Relaxed structures from a DFT study of one He atom on free-standing monolayer h-BN with a triangular nine-atom hole (six B and three N) whose 9 rim atoms each carry one H

They can include metastable forms, forms that only their symmetry keeps from distorting, and reference structures, such as a clean host or a free molecule. Many lattices were held, and may come from another functional. Learned potentials proposed many of the starting structures, and made any amorphous part.

A sheet (42 B, 9 H, 1 He and 45 N atoms), relaxed in r2SCAN+rVV10:
97
Lattice="14.9898 8.6544 0 -14.9898 8.6544 0 0 0 14" pbc="T T F"
H -11.893 9.814 5.374
H -13.214 7.63 5.466
N -12.364 7.14 5.702
N -11.088 9.319 5.726
B -11.151 7.893 5.858
H 0.459 14.134 5.86
B 2.554 14.395 6.014
N 1.323 13.665 6.089
N -9.941 7.19 6.215
B -9.951 10.09 6.153
N 3.785 13.692 6.303
B -9.956 5.756 6.368
B -8.711 7.923 6.385
N -8.717 9.369 6.372
N -9.998 11.528 6.375
B 6.238 3.6 6.524
N 2.506 11.554 6.544
B 1.254 12.278 6.464
B 3.764 12.263 6.491
H -2.506 1.956 6.558
B 3.752 3.609 6.557
N -8.723 5.043 6.596
N 6.237 5.044 6.625
N 3.745 5.058 6.564
B 2.497 5.786 6.635
B 4.992 5.776 6.6
N -7.476 7.206 6.593
N 2.495 7.231 6.647
B 3.745 7.946 6.648
B -7.486 10.095 6.551
B 2.501 10.116 6.635
N -7.498 11.539 6.585
N 5.007 11.543 6.635
N -2.498 2.95 6.727
B 1.25 3.633 6.744
N 1.246 5.076 6.688
B -7.477 5.764 6.674
B 0.001 5.798 6.744
N 0.001 7.24 6.741
N 4.992 7.218 6.651
B -6.237 7.935 6.695
B 1.248 7.96 6.687
N -6.241 9.378 6.673
N 1.246 9.405 6.673
N 3.747 9.388 6.657
B 0 10.138 6.735
B 4.999 10.103 6.691
N 0 11.592 6.735
B 6.258 12.259 6.701
H 0.001 1.93 6.756
N 0.001 2.939 6.753
N 2.501 2.95 6.766
B -1.247 3.633 6.753
N -6.236 5.043 6.835
N -1.245 5.076 6.802
B -2.497 5.786 6.844
B 7.478 5.764 6.782
N -4.991 7.218 6.809
N -2.495 7.231 6.825
B -3.745 7.946 6.815
B 6.238 7.935 6.761
B -1.247 7.96 6.787
N -3.746 9.388 6.801
N -1.245 9.405 6.796
N 6.242 9.378 6.781
B -4.998 10.103 6.764
B -2.5 10.116 6.828
N -5.006 11.543 6.819
B -6.257 12.259 6.754
H 2.51 1.957 6.935
B -6.238 3.6 6.939
B -3.751 3.609 6.922
N 8.724 5.043 6.859
N -3.745 5.058 6.911
B -4.992 5.775 6.864
N 7.477 7.206 6.862
B 7.487 10.095 6.906
N 7.498 11.539 6.873
N -2.505 11.554 6.919
B -3.763 12.263 6.968
B -1.254 12.278 7.004
B 9.957 5.756 7.091
B 8.712 7.923 7.074
N 8.717 9.369 7.089
N 9.998 11.528 7.096
N 9.941 7.189 7.247
N -3.785 13.692 7.159
B 9.95 10.09 7.316
N -1.324 13.664 7.382
B -2.556 14.394 7.454
B 11.149 7.892 7.613
H -0.461 14.133 7.615
N 12.361 7.138 7.771
N 11.084 9.317 7.75
H 13.21 7.627 8.016
H 11.886 9.811 8.11
He -13.447 8.816 8.626

A sheet (42 B, 9 H, 1 He and 45 N atoms), relaxed in r2SCAN+rVV10:
97
Lattice="14.9898 8.6544 0 -14.9898 8.6544 0 0 0 14" pbc="T T F"
H -11.885 9.811 5.228
H -13.212 7.628 5.336
N -12.362 7.139 5.578
N -11.084 9.318 5.59
B -11.149 7.892 5.731
H 0.458 14.136 5.748
B 2.554 14.396 5.899
B -9.949 10.091 6.021
N 1.322 13.666 5.977
N -9.941 7.19 6.096
N -8.717 9.37 6.25
N -9.998 11.529 6.239
N 3.784 13.694 6.19
B -9.957 5.757 6.254
B -8.711 7.924 6.268
H -2.509 1.957 6.439
B 3.752 3.61 6.416
B 6.238 3.601 6.395
N 3.745 5.059 6.429
B -7.486 10.097 6.432
N 2.505 11.556 6.433
B 1.253 12.28 6.353
B 3.763 12.265 6.379
N -8.724 5.044 6.486
N 6.237 5.045 6.499
B 2.497 5.787 6.504
B 4.992 5.777 6.473
N -7.477 7.207 6.482
N 2.494 7.232 6.524
N 4.991 7.22 6.531
B 3.745 7.947 6.53
N 3.746 9.39 6.544
B 2.5 10.117 6.522
N -7.497 11.54 6.462
N 5.006 11.544 6.526
H 0 1.931 6.606
N -0.001 2.94 6.608
N -2.5 2.95 6.608
N 2.499 2.95 6.614
B -1.249 3.634 6.623
B 1.248 3.634 6.6
N 1.245 5.077 6.552
B -7.478 5.765 6.565
B -0.001 5.799 6.617
N 0 7.241 6.621
B -6.237 7.936 6.584
B 6.237 7.936 6.645
B 1.247 7.961 6.568
N -6.242 9.379 6.562
N 1.245 9.406 6.559
B 0 10.139 6.624
B 4.998 10.104 6.58
N 0 11.593 6.625
B -6.258 12.261 6.637
B 6.257 12.261 6.591
N -6.237 5.045 6.727
N 8.724 5.044 6.743
N -1.246 5.077 6.678
B -2.497 5.787 6.728
B 7.478 5.765 6.663
N -4.992 7.22 6.7
N -2.495 7.232 6.713
N 7.476 7.207 6.746
B -3.746 7.947 6.705
B -1.248 7.961 6.674
N -3.747 9.39 6.693
N -1.246 9.406 6.686
N 6.241 9.379 6.668
B -4.998 10.104 6.654
B -2.501 10.117 6.72
N -5.007 11.545 6.707
H 2.507 1.957 6.781
B -6.239 3.601 6.83
B -3.753 3.61 6.809
N -3.746 5.059 6.8
B -4.993 5.777 6.755
B 7.485 10.097 6.795
N 7.497 11.54 6.763
N -2.506 11.555 6.811
B -3.764 12.265 6.859
B -1.255 12.28 6.895
B 9.956 5.757 6.979
B 8.71 7.924 6.962
N 8.716 9.37 6.978
N 9.997 11.529 6.986
N -3.785 13.694 7.048
N 9.94 7.19 7.135
B 9.949 10.091 7.206
N -1.325 13.666 7.271
B -2.557 14.396 7.343
B 11.148 7.893 7.502
H -0.462 14.135 7.504
N 11.083 9.319 7.639
N 12.36 7.14 7.66
H 13.209 7.628 7.906
H 11.885 9.812 7.998
He -14.281 8.338 8.772

A sheet (42 B, 9 H, 1 He and 45 N atoms), relaxed in r2SCAN+rVV10:
97
Lattice="14.9898 8.6544 0 -14.9898 8.6544 0 0 0 14" pbc="T T F"
He 14.087 8.45 5.477
H -11.89 9.814 5.815
H -13.213 7.63 5.909
N -12.363 7.141 6.149
N -11.085 9.319 6.167
B -11.15 7.893 6.302
H 0.461 14.134 6.306
N 1.325 13.665 6.536
B 2.556 14.396 6.461
B -9.949 10.091 6.595
N -9.94 7.19 6.66
N 3.786 13.693 6.75
B -9.955 5.757 6.813
B -8.709 7.923 6.828
N -8.715 9.369 6.814
N -9.996 11.528 6.817
B 1.256 12.279 6.91
B 3.765 12.264 6.936
H -2.503 1.957 6.964
B 3.755 3.609 6.999
N -8.722 5.043 7.038
N 3.748 5.058 7.004
B 4.995 5.775 7.04
N -7.474 7.206 7.034
B -7.483 10.095 6.993
N -7.495 11.539 7.026
N 2.508 11.554 6.989
B -8.749 12.254 6.965
N -2.495 2.95 7.134
N 6.239 5.044 7.065
N 1.249 5.076 7.12
B -7.475 5.764 7.112
B 2.5 5.786 7.074
N 2.498 7.231 7.087
N 4.995 7.218 7.091
B -6.234 7.935 7.134
B 3.748 7.946 7.09
B 1.251 7.96 7.127
N -6.238 9.378 7.116
N 1.249 9.405 7.116
N 3.75 9.388 7.101
B 2.503 10.116 7.079
B 5.001 10.103 7.133
N 5.009 11.543 7.079
B 6.26 12.259 7.141
H 0.004 1.93 7.177
N 0.004 2.939 7.176
N 2.503 2.95 7.206
B -1.245 3.633 7.169
B 1.252 3.633 7.177
N -1.242 5.076 7.223
B 0.003 5.798 7.173
B 7.481 5.764 7.221
N -4.989 7.218 7.243
N 0.003 7.24 7.175
B 6.24 7.935 7.199
B -1.244 7.96 7.223
N -3.744 9.388 7.243
N -1.243 9.405 7.238
N 6.245 9.378 7.218
B -4.995 10.103 7.207
B 0.003 10.137 7.178
N 0.003 11.592 7.18
B -6.255 12.259 7.196
B -3.748 3.609 7.335
N -6.233 5.044 7.266
N 8.727 5.043 7.299
N -3.742 5.057 7.33
B -4.989 5.775 7.292
B -2.494 5.786 7.266
N -2.492 7.231 7.256
N 7.48 7.206 7.298
B -3.742 7.946 7.25
B -2.497 10.116 7.271
B 7.49 10.096 7.338
N -5.003 11.543 7.263
N 7.501 11.539 7.307
H 2.512 1.957 7.377
B -6.234 3.6 7.366
N -2.502 11.554 7.364
B -3.76 12.263 7.412
B -1.252 12.278 7.448
B 9.96 5.756 7.528
B 8.715 7.923 7.505
N 8.721 9.369 7.515
N 10.002 11.528 7.513
N -3.782 13.692 7.598
N 9.945 7.19 7.677
B 9.955 10.091 7.736
N -1.321 13.664 7.823
B -2.553 14.395 7.891
B 11.154 7.893 8.038
H -0.459 14.133 8.056
N 12.365 7.14 8.201
N 11.09 9.32 8.167
H 13.215 7.63 8.441
H 11.893 9.815 8.523
